Relaxed structures from a DFT study of these cases:
- a 2-atom Mn cluster on W(110)
- a single Mn adatom on W(110)
- a 3-atom Mn cluster on W(110)
- a 4-atom Mn cluster on W(110)
- a 5-atom Mn cluster on W(110)
- a 6-atom Mn cluster on W(110)

They can include metastable forms and reference structures, such as a clean host or a free molecule. Learned potentials proposed many of the starting structures, and made any amorphous part.

A slab (Mn3W96, net moment 3.8 μB), relaxed in r2SCAN+rVV10 with the first 48 atoms held:
99
Lattice="10.9521 -7.7443 0 7.3014 10.3257 0 0 0 25.2" pbc="T T F"
W 7.301 -5.163 2
W 10.039 -5.163 2
W 3.651 -2.581 2
W 6.389 -2.581 2
W 9.127 -2.581 2
W 11.865 -2.581 2
W 0 0 2
W 2.738 0 2
W 5.476 0 2
W 8.214 0 2
W 10.952 0 2
W 13.69 0 2
W 1.825 2.581 2
W 4.563 2.581 2
W 7.301 2.581 2
W 10.039 2.581 2
W 12.778 2.581 2
W 15.516 2.581 2
W 3.651 5.163 2
W 6.389 5.163 2
W 9.127 5.163 2
W 11.865 5.163 2
W 5.476 7.744 2
W 8.214 7.744 2
W 9.127 -6.454 4.236
W 5.476 -3.872 4.236
W 8.214 -3.872 4.236
W 10.952 -3.872 4.236
W 1.825 -1.291 4.236
W 4.563 -1.291 4.236
W 7.301 -1.291 4.236
W 10.039 -1.291 4.236
W 12.778 -1.291 4.236
W 0.913 1.291 4.236
W 3.651 1.291 4.236
W 6.389 1.291 4.236
W 9.127 1.291 4.236
W 11.865 1.291 4.236
W 14.603 1.291 4.236
W 2.738 3.872 4.236
W 5.476 3.872 4.236
W 8.214 3.872 4.236
W 10.952 3.872 4.236
W 13.69 3.872 4.236
W 4.563 6.454 4.236
W 7.301 6.454 4.236
W 10.039 6.454 4.236
W 6.389 9.035 4.236
W 10.949 -7.743 6.481
W 10.04 -5.164 6.476
W 12.783 -5.149 6.467
W 3.649 -2.576 6.489
W 6.39 -2.586 6.487
W 9.125 -2.579 6.478
W 11.871 -2.563 6.459
W 2.735 0.014 6.48
W 5.478 -0.002 6.482
W 8.213 -0.003 6.478
W 10.949 0.007 6.477
W 13.688 0.003 6.479
W 4.566 2.577 6.478
W 7.304 2.574 6.477
W 10.04 2.585 6.478
W 12.776 2.584 6.481
W 15.514 2.568 6.476
W 6.383 5.146 6.458
W 3.65 5.164 6.477
W 9.129 5.16 6.478
W 11.863 5.169 6.488
W 14.609 5.156 6.491
W 5.47 7.73 6.468
W 8.216 7.743 6.473
W 10.973 -3.813 8.628
W 7.301 -1.302 8.646
W 10.024 -1.277 8.643
W 12.77 -1.288 8.631
W 15.506 -1.288 8.637
W 3.657 1.286 8.639
W 6.392 1.285 8.642
W 9.125 1.292 8.642
W 11.861 1.298 8.639
W 14.595 1.296 8.641
W 2.745 3.872 8.634
W 5.488 3.872 8.626
W 8.231 3.863 8.645
W 10.953 3.887 8.647
W 7.287 6.404 8.632
W 11.882 -6.398 8.703
W 5.48 -3.871 8.653
W 8.233 -3.887 8.686
W 1.835 -1.253 8.697
W 4.567 -1.299 8.653
W 16.416 3.824 8.723
W 13.686 3.878 8.651
W 10.028 6.469 8.693
W 6.365 8.971 8.678
Mn 10.078 -5.088 10.692
Mn 8.2 7.65 10.7
Mn 7.304 10.315 10.711

A slab (Mn3W96, net moment 10.3 μB), relaxed in RPBE with the first 48 atoms held:
99
Lattice="11.0765 -7.8323 0 7.3843 10.443 0 0 0 25.4863" pbc="T T F"
W 7.384 -5.222 2.023
W 10.153 -5.222 2.023
W 3.692 -2.61 2.023
W 6.462 -2.61 2.023
W 9.231 -2.61 2.023
W 12 -2.61 2.023
W 0 0 2.023
W 2.769 0 2.023
W 5.538 0 2.023
W 8.307 0 2.023
W 11.076 0 2.023
W 13.846 0 2.023
W 1.846 2.61 2.023
W 4.615 2.61 2.023
W 7.384 2.61 2.023
W 10.153 2.61 2.023
W 12.923 2.61 2.023
W 15.692 2.61 2.023
W 3.693 5.222 2.023
W 6.462 5.222 2.023
W 9.231 5.222 2.023
W 12 5.222 2.023
W 5.538 7.832 2.023
W 8.307 7.832 2.023
W 9.231 -6.527 4.284
W 5.538 -3.916 4.284
W 8.307 -3.916 4.284
W 11.076 -3.916 4.284
W 1.846 -1.306 4.284
W 4.615 -1.306 4.284
W 7.384 -1.306 4.284
W 10.153 -1.306 4.284
W 12.923 -1.306 4.284
W 0.923 1.306 4.284
W 3.692 1.306 4.284
W 6.462 1.306 4.284
W 9.231 1.306 4.284
W 12 1.306 4.284
W 14.769 1.306 4.284
W 2.769 3.916 4.284
W 5.538 3.916 4.284
W 8.307 3.916 4.284
W 11.076 3.916 4.284
W 13.846 3.916 4.284
W 4.615 6.527 4.284
W 7.384 6.527 4.284
W 10.153 6.527 4.284
W 6.462 9.138 4.284
W 6.448 -2.617 6.539
W 8.309 0.015 6.539
W 7.394 2.627 6.541
W 10.165 2.618 6.536
W 12.93 2.606 6.549
W 11.997 5.209 6.536
W 11.065 7.818 6.541
W 7.386 -5.224 6.557
W 10.151 -5.217 6.559
W 9.227 -2.608 6.561
W 11.994 -2.61 6.559
W 0.002 0.004 6.554
W 2.772 -0.007 6.559
W 5.537 0.001 6.553
W 11.079 -0.001 6.557
W 13.846 -0.004 6.551
W 16.612 0.002 6.55
W 1.851 2.608 6.561
W 4.623 2.61 6.559
W 15.695 2.612 6.551
W 3.689 5.218 6.554
W 6.457 5.226 6.552
W 9.226 5.225 6.552
W 8.302 7.835 6.552
W 9.231 -6.52 8.736
W 11.063 -3.907 8.739
W 12.917 -1.309 8.736
W 15.686 -1.303 8.734
W 0.929 1.309 8.737
W 9.265 1.339 8.737
W 12.015 1.301 8.735
W 14.778 1.298 8.733
W 17.533 1.311 8.734
W 2.768 3.909 8.737
W 5.529 3.928 8.738
W 8.303 3.924 8.726
W 11.08 3.913 8.71
W 13.855 3.902 8.735
W 7.372 6.535 8.728
W 10.144 6.528 8.726
W 12.902 6.483 8.736
W 9.216 9.142 8.738
W 8.295 -3.919 8.777
W 4.585 -1.348 8.803
W 7.386 -1.306 8.758
W 10.151 -1.292 8.778
W 3.709 1.294 8.783
W 6.492 1.349 8.803
Mn 6.343 -2.471 10.764
Mn 5.373 0.119 10.803
Mn 8.135 0.07 10.761

A slab (Mn3W96, net moment 8.6 μB), relaxed in PBEsol with the first 48 atoms held:
99
Lattice="10.9275 -7.7269 0 7.285 10.3025 0 0 0 25.1433" pbc="T T F"
W 7.285 -5.151 1.995
W 10.017 -5.151 1.995
W 3.643 -2.575 1.995
W 6.375 -2.575 1.995
W 9.106 -2.575 1.995
W 11.838 -2.575 1.995
W 0 0 1.995
W 2.732 0 1.995
W 5.464 0 1.995
W 8.195 0 1.995
W 10.927 0 1.995
W 13.659 0 1.995
W 1.821 2.575 1.995
W 4.553 2.575 1.995
W 7.285 2.575 1.995
W 10.017 2.575 1.995
W 12.749 2.575 1.995
W 15.481 2.575 1.995
W 3.643 5.151 1.995
W 6.375 5.151 1.995
W 9.106 5.151 1.995
W 11.838 5.151 1.995
W 5.464 7.727 1.995
W 8.195 7.727 1.995
W 9.106 -6.439 4.227
W 5.464 -3.863 4.227
W 8.195 -3.863 4.227
W 10.927 -3.863 4.227
W 1.821 -1.288 4.227
W 4.553 -1.288 4.227
W 7.285 -1.288 4.227
W 10.017 -1.288 4.227
W 12.749 -1.288 4.227
W 0.911 1.288 4.227
W 3.643 1.288 4.227
W 6.375 1.288 4.227
W 9.106 1.288 4.227
W 11.838 1.288 4.227
W 14.57 1.288 4.227
W 2.732 3.863 4.227
W 5.464 3.863 4.227
W 8.195 3.863 4.227
W 10.927 3.863 4.227
W 13.659 3.863 4.227
W 4.553 6.439 4.227
W 7.285 6.44 4.227
W 10.017 6.44 4.227
W 6.375 9.015 4.227
W 6.359 -2.586 6.442
W 8.201 0.018 6.442
W 7.296 2.591 6.449
W 10.029 2.583 6.448
W 11.836 5.138 6.448
W 10.916 7.711 6.449
W 10.014 -5.147 6.468
W 9.106 -2.575 6.465
W 11.833 -2.575 6.468
W 0.002 0.004 6.463
W 2.735 -0.005 6.47
W 5.462 0.002 6.461
W 10.93 0.001 6.466
W 13.659 -0.004 6.46
W 16.388 0.002 6.458
W 1.825 2.573 6.47
W 4.559 2.574 6.47
W 12.755 2.571 6.459
W 15.484 2.577 6.46
W 3.639 5.148 6.463
W 14.57 5.149 6.466
W 6.37 5.155 6.461
W 9.101 5.155 6.462
W 8.19 7.73 6.461
W 9.107 -6.433 8.618
W 10.912 -3.853 8.621
W 7.293 -1.294 8.611
W 12.743 -1.291 8.618
W 15.474 -1.285 8.615
W 0.917 1.29 8.62
W 9.132 1.316 8.629
W 11.854 1.283 8.619
W 14.579 1.281 8.615
W 17.296 1.293 8.615
W 13.669 3.85 8.618
W 2.732 3.856 8.62
W 5.454 3.876 8.62
W 8.19 3.87 8.607
W 10.932 3.86 8.597
W 7.273 6.447 8.612
W 10.009 6.442 8.607
W 12.73 6.406 8.629
W 9.092 9.019 8.62
W 8.177 -3.868 8.662
W 4.532 -1.313 8.684
W 10.015 -1.269 8.662
W 3.657 1.277 8.672
W 6.391 1.316 8.684
Mn 6.31 -2.43 10.532
Mn 5.454 0.008 10.513
Mn 8.038 0.014 10.531

A slab (Mn4W96), relaxed in r2SCAN+rVV10 with the first 48 atoms held:
100
Lattice="10.9521 -7.7443 0 7.3014 10.3257 0 0 0 25.2" pbc="T T F"
W 7.301 -5.163 2
W 10.039 -5.163 2
W 3.651 -2.581 2
W 6.389 -2.581 2
W 9.127 -2.581 2
W 11.865 -2.581 2
W 0 0 2
W 2.738 0 2
W 5.476 0 2
W 8.214 0 2
W 10.952 0 2
W 13.69 0 2
W 1.825 2.581 2
W 4.563 2.581 2
W 7.301 2.581 2
W 10.039 2.581 2
W 12.778 2.581 2
W 15.516 2.581 2
W 3.651 5.163 2
W 6.389 5.163 2
W 9.127 5.163 2
W 11.865 5.163 2
W 5.476 7.744 2
W 8.214 7.744 2
W 9.127 -6.454 4.236
W 5.476 -3.872 4.236
W 8.214 -3.872 4.236
W 10.952 -3.872 4.236
W 1.825 -1.291 4.236
W 4.563 -1.291 4.236
W 7.301 -1.291 4.236
W 10.039 -1.291 4.236
W 12.778 -1.291 4.236
W 0.913 1.291 4.236
W 3.651 1.291 4.236
W 6.389 1.291 4.236
W 9.127 1.291 4.236
W 11.865 1.291 4.236
W 14.603 1.291 4.236
W 2.738 3.872 4.236
W 5.476 3.872 4.236
W 8.214 3.872 4.236
W 10.952 3.872 4.236
W 13.69 3.872 4.236
W 4.563 6.454 4.236
W 7.301 6.454 4.236
W 10.039 6.454 4.236
W 6.389 9.035 4.236
W 7.296 -5.159 6.478
W 10.032 -5.169 6.473
W 12.77 -5.171 6.467
W 3.654 -2.582 6.479
W 6.387 -2.578 6.481
W 9.126 -2.583 6.486
W 11.861 -2.589 6.465
W 14.606 -2.574 6.465
W 2.74 -0.004 6.483
W 5.476 0.004 6.483
W 8.216 0 6.486
W 10.953 0 6.479
W 13.698 0.008 6.467
W 4.563 2.582 6.479
W 7.299 2.581 6.486
W 10.04 2.578 6.483
W 12.775 2.585 6.483
W 15.516 2.591 6.465
W 6.389 5.164 6.486
W 9.128 5.159 6.48
W 11.862 5.163 6.479
W 8.219 7.74 6.478
W 5.483 7.75 6.473
W 7.301 10.316 6.465
W 5.469 -3.869 8.645
W 8.197 -3.865 8.65
W 4.564 -1.29 8.645
W 7.297 -1.29 8.645
W 0.896 1.255 8.647
W 6.379 1.297 8.646
W 9.136 1.284 8.646
W 14.619 1.327 8.648
W 8.218 3.872 8.645
W 10.951 3.871 8.645
W 13.676 3.884 8.648
W 16.419 3.877 8.63
W 7.318 6.446 8.65
W 10.046 6.45 8.645
W 6.398 9.031 8.63
W 9.141 9.023 8.648
W 10.915 -3.914 8.688
W 10.027 -1.31 8.675
W 12.776 -1.28 8.669
W 3.644 1.277 8.674
W 11.871 1.305 8.674
W 2.74 3.861 8.669
W 5.488 3.892 8.675
W 4.6 6.496 8.688
Mn 12.753 -5.092 10.719
Mn 13.716 -0.072 10.719
Mn 11.852 -2.47 10.762
Mn 3.663 5.051 10.761

A slab (Mn4W96, net moment 0.1 μB), relaxed in r2SCAN+rVV10 with the first 48 atoms held:
100
Lattice="10.9521 -7.7443 0 7.3014 10.3257 0 0 0 25.2" pbc="T T F"
W 7.301 -5.163 2
W 10.039 -5.163 2
W 3.651 -2.581 2
W 6.389 -2.581 2
W 9.127 -2.581 2
W 11.865 -2.581 2
W 0 0 2
W 2.738 0 2
W 5.476 0 2
W 8.214 0 2
W 10.952 0 2
W 13.69 0 2
W 1.825 2.581 2
W 4.563 2.581 2
W 7.301 2.581 2
W 10.039 2.581 2
W 12.778 2.581 2
W 15.516 2.581 2
W 3.651 5.163 2
W 6.389 5.163 2
W 9.127 5.163 2
W 11.865 5.163 2
W 5.476 7.744 2
W 8.214 7.744 2
W 9.127 -6.454 4.236
W 5.476 -3.872 4.236
W 8.214 -3.872 4.236
W 10.952 -3.872 4.236
W 1.825 -1.291 4.236
W 4.563 -1.291 4.236
W 7.301 -1.291 4.236
W 10.039 -1.291 4.236
W 12.778 -1.291 4.236
W 0.913 1.291 4.236
W 3.651 1.291 4.236
W 6.389 1.291 4.236
W 9.127 1.291 4.236
W 11.865 1.291 4.236
W 14.603 1.291 4.236
W 2.738 3.872 4.236
W 5.476 3.872 4.236
W 8.214 3.872 4.236
W 10.952 3.872 4.236
W 13.69 3.872 4.236
W 4.563 6.454 4.236
W 7.301 6.454 4.236
W 10.039 6.454 4.236
W 6.389 9.035 4.236
W 7.298 -5.159 6.479
W 10.034 -5.159 6.477
W 3.656 -2.584 6.479
W 6.389 -2.581 6.477
W 9.122 -2.579 6.479
W 11.857 -2.589 6.472
W 0.006 0.008 6.464
W 2.744 -0.004 6.477
W 5.48 -0.004 6.479
W 8.216 0.003 6.48
W 10.952 -0.003 6.486
W 13.69 0 6.476
W 1.82 2.573 6.464
W 4.559 2.572 6.472
W 7.299 2.581 6.486
W 10.039 2.581 6.491
W 12.78 2.582 6.486
W 15.52 2.591 6.472
W 3.645 5.155 6.468
W 6.389 5.163 6.476
W 9.126 5.165 6.486
W 11.863 5.16 6.48
W 5.482 7.753 6.468
W 8.221 7.752 6.472
W 5.478 -3.87 8.642
W 8.204 -3.865 8.639
W 10.944 -3.863 8.637
W 4.574 -1.298 8.639
W 7.3 -1.293 8.643
W 10.028 -1.282 8.648
W 0.913 1.291 8.622
W 3.662 1.286 8.637
W 6.4 1.283 8.648
W 9.132 1.299 8.648
W 2.714 3.838 8.649
W 10.946 3.864 8.648
W 13.678 3.88 8.648
W 16.417 3.877 8.637
W 10.05 6.445 8.648
W 9.135 9.026 8.637
W 6.413 9.069 8.65
W 12.746 -1.334 8.687
W 11.881 1.279 8.692
W 14.633 1.335 8.687
W 5.446 3.828 8.687
W 8.197 3.884 8.692
W 4.563 6.454 8.674
W 7.333 6.497 8.688
Mn 13.609 0.057 10.747
Mn 6.47 5.105 10.747
Mn 3.682 5.207 10.725
Mn 5.445 7.7 10.725

A slab (Mn4W96, net moment 6.9 μB), relaxed in r2SCAN+rVV10 with the first 48 atoms held:
100
Lattice="10.9521 -7.7443 0 7.3014 10.3257 0 0 0 25.2" pbc="T T F"
W 7.301 -5.163 2
W 10.039 -5.163 2
W 3.651 -2.581 2
W 6.389 -2.581 2
W 9.127 -2.581 2
W 11.865 -2.581 2
W 0 0 2
W 2.738 0 2
W 5.476 0 2
W 8.214 0 2
W 10.952 0 2
W 13.69 0 2
W 1.825 2.581 2
W 4.563 2.581 2
W 7.301 2.581 2
W 10.039 2.581 2
W 12.778 2.581 2
W 15.516 2.581 2
W 3.651 5.163 2
W 6.389 5.163 2
W 9.127 5.163 2
W 11.865 5.163 2
W 5.476 7.744 2
W 8.214 7.744 2
W 9.127 -6.454 4.236
W 5.476 -3.872 4.236
W 8.214 -3.872 4.236
W 10.952 -3.872 4.236
W 1.825 -1.291 4.236
W 4.563 -1.291 4.236
W 7.301 -1.291 4.236
W 10.039 -1.291 4.236
W 12.778 -1.291 4.236
W 0.913 1.291 4.236
W 3.651 1.291 4.236
W 6.389 1.291 4.236
W 9.127 1.291 4.236
W 11.865 1.291 4.236
W 14.603 1.291 4.236
W 2.738 3.872 4.236
W 5.476 3.872 4.236
W 8.214 3.872 4.236
W 10.952 3.872 4.236
W 13.69 3.872 4.236
W 4.563 6.454 4.236
W 7.301 6.454 4.236
W 10.039 6.454 4.236
W 6.389 9.035 4.236
W 7.299 -5.161 6.483
W 10.036 -5.164 6.486
W 3.649 -2.58 6.48
W 6.388 -2.572 6.469
W 9.13 -2.582 6.483
W 11.866 -2.586 6.479
W 14.601 -2.58 6.479
W 0.003 -0.002 6.488
W 2.745 -0.002 6.486
W 5.484 0.014 6.467
W 8.223 0.007 6.463
W 10.959 -0.005 6.476
W 13.695 0 6.479
W 1.822 2.579 6.482
W 4.56 2.586 6.479
W 7.297 2.585 6.478
W 10.036 2.571 6.463
W 12.779 2.579 6.483
W 15.515 2.585 6.486
W 6.383 5.165 6.479
W 9.116 5.151 6.467
W 11.856 5.16 6.468
W 5.478 7.748 6.482
W 8.218 7.738 6.487
W 9.114 -6.445 8.648
W 10.948 -3.875 8.645
W 13.686 -3.871 8.644
W 7.34 -1.252 8.641
W 10.057 -1.299 8.645
W 12.785 -1.296 8.641
W 15.513 -1.287 8.644
W 0.911 1.282 8.647
W 3.638 1.298 8.645
W 6.383 1.298 8.636
W 9.129 1.289 8.62
W 11.879 1.277 8.645
W 14.605 1.295 8.645
W 10.928 3.823 8.641
W 5.464 3.881 8.637
W 8.205 3.875 8.636
W 7.29 6.463 8.645
W 6.397 9.039 8.647
W 5.476 -3.872 8.662
W 8.209 -3.855 8.682
W 1.848 -1.307 8.688
W 4.607 -1.245 8.697
W 13.672 3.871 8.682
W 10.011 6.397 8.698
Mn 3.53 -2.496 10.724
Mn 6.336 -2.533 10.714
Mn 11.802 5.197 10.714
Mn 4.904 -3.467 12.766

A slab (Mn4W96), relaxed in RPBE with the first 48 atoms held:
100
Lattice="11.0765 -7.8323 0 7.3843 10.443 0 0 0 25.4863" pbc="T T F"
W 7.384 -5.222 2.023
W 10.153 -5.222 2.023
W 3.692 -2.61 2.023
W 6.462 -2.61 2.023
W 9.231 -2.61 2.023
W 12 -2.61 2.023
W 0 0 2.023
W 2.769 0 2.023
W 5.538 0 2.023
W 8.307 0 2.023
W 11.076 0 2.023
W 13.846 0 2.023
W 1.846 2.61 2.023
W 4.615 2.61 2.023
W 7.384 2.61 2.023
W 10.153 2.61 2.023
W 12.923 2.61 2.023
W 15.692 2.61 2.023
W 3.693 5.222 2.023
W 6.462 5.222 2.023
W 9.231 5.222 2.023
W 12 5.222 2.023
W 5.538 7.832 2.023
W 8.307 7.832 2.023
W 9.231 -6.527 4.284
W 5.538 -3.916 4.284
W 8.307 -3.916 4.284
W 11.076 -3.916 4.284
W 1.846 -1.306 4.284
W 4.615 -1.306 4.284
W 7.384 -1.306 4.284
W 10.153 -1.306 4.284
W 12.923 -1.306 4.284
W 0.923 1.306 4.284
W 3.692 1.306 4.284
W 6.462 1.306 4.284
W 9.231 1.306 4.284
W 12 1.306 4.284
W 14.769 1.306 4.284
W 2.769 3.916 4.284
W 5.538 3.916 4.284
W 8.307 3.916 4.284
W 11.076 3.916 4.284
W 13.846 3.916 4.284
W 4.615 6.527 4.284
W 7.384 6.527 4.284
W 10.153 6.527 4.284
W 6.462 9.138 4.284
W 10.145 -5.231 6.545
W 12.913 -5.232 6.537
W 11.995 -2.622 6.535
W 14.773 -2.599 6.535
W 13.856 0.011 6.537
W 15.693 2.622 6.537
W 5.547 7.842 6.545
W 7.383 10.432 6.537
W 7.379 -5.217 6.551
W 3.695 -2.611 6.552
W 6.46 -2.607 6.554
W 9.23 -2.614 6.56
W 2.771 -0.004 6.557
W 5.537 0.005 6.558
W 8.311 -0.001 6.56
W 11.079 -0.002 6.555
W 4.613 2.613 6.555
W 7.381 2.612 6.56
W 10.155 2.606 6.558
W 12.921 2.615 6.557
W 6.461 5.225 6.56
W 9.231 5.218 6.554
W 11.996 5.222 6.552
W 8.312 7.828 6.551
W 5.532 -3.912 8.736
W 8.294 -3.91 8.74
W 1.859 -1.316 8.739
W 4.615 -1.302 8.737
W 7.382 -1.305 8.736
W 0.91 1.276 8.746
W 6.449 1.313 8.738
W 9.242 1.298 8.738
W 14.782 1.335 8.746
W 8.309 3.916 8.736
W 11.077 3.913 8.737
W 13.832 3.927 8.739
W 16.605 3.92 8.718
W 7.398 6.521 8.74
W 10.16 6.523 8.736
W 6.471 9.134 8.718
W 11.044 -3.952 8.783
W 10.145 -1.325 8.775
W 12.914 -1.296 8.764
W 3.684 1.294 8.771
W 12.008 1.317 8.772
W 2.777 3.907 8.764
W 5.546 3.936 8.775
W 4.648 6.563 8.783
Mn 12.887 -5.111 10.786
Mn 12.036 -2.53 10.829
Mn 13.881 -0.11 10.787
Mn 3.655 5.141 10.828

A slab (Mn4W96), relaxed in PBEsol with the first 48 atoms held:
100
Lattice="10.9275 -7.7269 0 7.285 10.3025 0 0 0 25.1433" pbc="T T F"
W 7.285 -5.151 1.995
W 10.017 -5.151 1.995
W 3.643 -2.575 1.995
W 6.375 -2.575 1.995
W 9.106 -2.575 1.995
W 11.838 -2.575 1.995
W 0 0 1.995
W 2.732 0 1.995
W 5.464 0 1.995
W 8.195 0 1.995
W 10.927 0 1.995
W 13.659 0 1.995
W 1.821 2.575 1.995
W 4.553 2.575 1.995
W 7.285 2.575 1.995
W 10.017 2.575 1.995
W 12.749 2.575 1.995
W 15.481 2.575 1.995
W 3.643 5.151 1.995
W 6.375 5.151 1.995
W 9.106 5.151 1.995
W 11.838 5.151 1.995
W 5.464 7.727 1.995
W 8.195 7.727 1.995
W 9.106 -6.439 4.227
W 5.464 -3.863 4.227
W 8.195 -3.863 4.227
W 10.927 -3.863 4.227
W 1.821 -1.288 4.227
W 4.553 -1.288 4.227
W 7.285 -1.288 4.227
W 10.017 -1.288 4.227
W 12.749 -1.288 4.227
W 0.911 1.288 4.227
W 3.643 1.288 4.227
W 6.375 1.288 4.227
W 9.106 1.288 4.227
W 11.838 1.288 4.227
W 14.57 1.288 4.227
W 2.732 3.863 4.227
W 5.464 3.863 4.227
W 8.195 3.863 4.227
W 10.927 3.863 4.227
W 13.659 3.863 4.227
W 4.553 6.439 4.227
W 7.285 6.44 4.227
W 10.017 6.44 4.227
W 6.375 9.015 4.227
W 11.831 -2.589 6.438
W 14.577 -2.562 6.438
W 13.671 0.014 6.444
W 1.81 2.562 6.444
W 10.006 -5.162 6.455
W 7.279 -5.147 6.46
W 3.645 -2.575 6.46
W 6.373 -2.572 6.462
W 9.104 -2.579 6.469
W 2.734 -0.004 6.467
W 5.462 0.005 6.467
W 8.199 -0.001 6.469
W 10.927 -0.001 6.463
W 4.554 2.577 6.463
W 7.281 2.577 6.469
W 10.019 2.57 6.467
W 12.747 2.58 6.467
W 15.481 2.587 6.451
W 9.107 5.148 6.462
W 6.376 5.155 6.469
W 11.835 5.151 6.46
W 5.474 7.738 6.455
W 8.201 7.723 6.46
W 7.285 10.291 6.451
W 5.457 -3.858 8.617
W 8.181 -3.858 8.625
W 1.834 -1.297 8.623
W 4.553 -1.282 8.619
W 7.283 -1.287 8.618
W 12.728 -1.281 8.625
W 0.902 1.266 8.633
W 6.364 1.295 8.62
W 9.116 1.281 8.62
W 14.578 1.309 8.633
W 2.752 3.856 8.625
W 8.197 3.862 8.618
W 10.928 3.858 8.619
W 13.646 3.873 8.623
W 16.379 3.867 8.601
W 7.299 6.434 8.625
W 10.024 6.434 8.617
W 6.386 9.012 8.602
W 10.894 -3.894 8.664
W 10.008 -1.305 8.66
W 3.634 1.28 8.659
W 11.847 1.295 8.659
W 5.472 3.881 8.66
W 4.586 6.469 8.664
Mn 12.708 -4.982 10.583
Mn 11.957 -2.552 10.6
Mn 14.451 -2.601 10.6
Mn 13.7 -0.17 10.584

A slab (Mn4W96, net moment 5.2 μB), relaxed in RPBE with the first 48 atoms held:
100
Lattice="11.0765 -7.8323 0 7.3843 10.443 0 0 0 25.4863" pbc="T T F"
W 7.384 -5.222 2.023
W 10.153 -5.222 2.023
W 3.692 -2.61 2.023
W 6.462 -2.61 2.023
W 9.231 -2.61 2.023
W 12 -2.61 2.023
W 0 0 2.023
W 2.769 0 2.023
W 5.538 0 2.023
W 8.307 0 2.023
W 11.076 0 2.023
W 13.846 0 2.023
W 1.846 2.61 2.023
W 4.615 2.61 2.023
W 7.384 2.61 2.023
W 10.153 2.61 2.023
W 12.923 2.61 2.023
W 15.692 2.61 2.023
W 3.693 5.222 2.023
W 6.462 5.222 2.023
W 9.231 5.222 2.023
W 12 5.222 2.023
W 5.538 7.832 2.023
W 8.307 7.832 2.023
W 9.231 -6.527 4.284
W 5.538 -3.916 4.284
W 8.307 -3.916 4.284
W 11.076 -3.916 4.284
W 1.846 -1.306 4.284
W 4.615 -1.306 4.284
W 7.384 -1.306 4.284
W 10.153 -1.306 4.284
W 12.923 -1.306 4.284
W 0.923 1.306 4.284
W 3.692 1.306 4.284
W 6.462 1.306 4.284
W 9.231 1.306 4.284
W 12 1.306 4.284
W 14.769 1.306 4.284
W 2.769 3.916 4.284
W 5.538 3.916 4.284
W 8.307 3.916 4.284
W 11.076 3.916 4.284
W 13.846 3.916 4.284
W 4.615 6.527 4.284
W 7.384 6.527 4.284
W 10.153 6.527 4.284
W 6.462 9.138 4.284
W 6.463 -2.595 6.538
W 5.55 0.016 6.539
W 8.319 0.008 6.537
W 11.084 -0.005 6.549
W 10.15 2.598 6.538
W 9.22 5.206 6.539
W 11.985 5.214 6.538
W 7.381 -5.219 6.557
W 10.148 -5.222 6.56
W 3.69 -2.609 6.555
W 9.232 -2.61 6.558
W 12 -2.615 6.552
W 14.766 -2.609 6.551
W 0.004 -0.003 6.562
W 2.778 -0.002 6.561
W 13.85 0.001 6.552
W 1.842 2.607 6.555
W 4.611 2.616 6.552
W 7.38 2.614 6.552
W 12.923 2.609 6.558
W 15.69 2.616 6.56
W 6.455 5.224 6.552
W 5.541 7.837 6.555
W 8.312 7.825 6.562
W 9.215 -6.516 8.738
W 5.541 -3.918 8.745
W 11.07 -3.919 8.736
W 13.84 -3.914 8.734
W 7.416 -1.273 8.748
W 10.17 -1.313 8.735
W 12.932 -1.312 8.732
W 15.688 -1.3 8.734
W 0.923 1.296 8.738
W 3.681 1.315 8.736
W 6.457 1.313 8.724
W 9.234 1.303 8.71
W 12.012 1.292 8.735
W 14.769 1.313 8.736
W 5.525 3.925 8.728
W 8.299 3.918 8.724
W 11.056 3.875 8.748
W 7.371 6.534 8.736
W 6.47 9.141 8.738
W 8.301 -3.895 8.78
W 1.874 -1.325 8.792
W 4.653 -1.262 8.8
W 13.823 3.915 8.78
W 10.125 6.476 8.8
Mn 3.612 -2.554 10.755
Mn 6.33 -2.588 10.756
Mn 11.934 5.337 10.756
Mn 4.871 -3.445 12.758
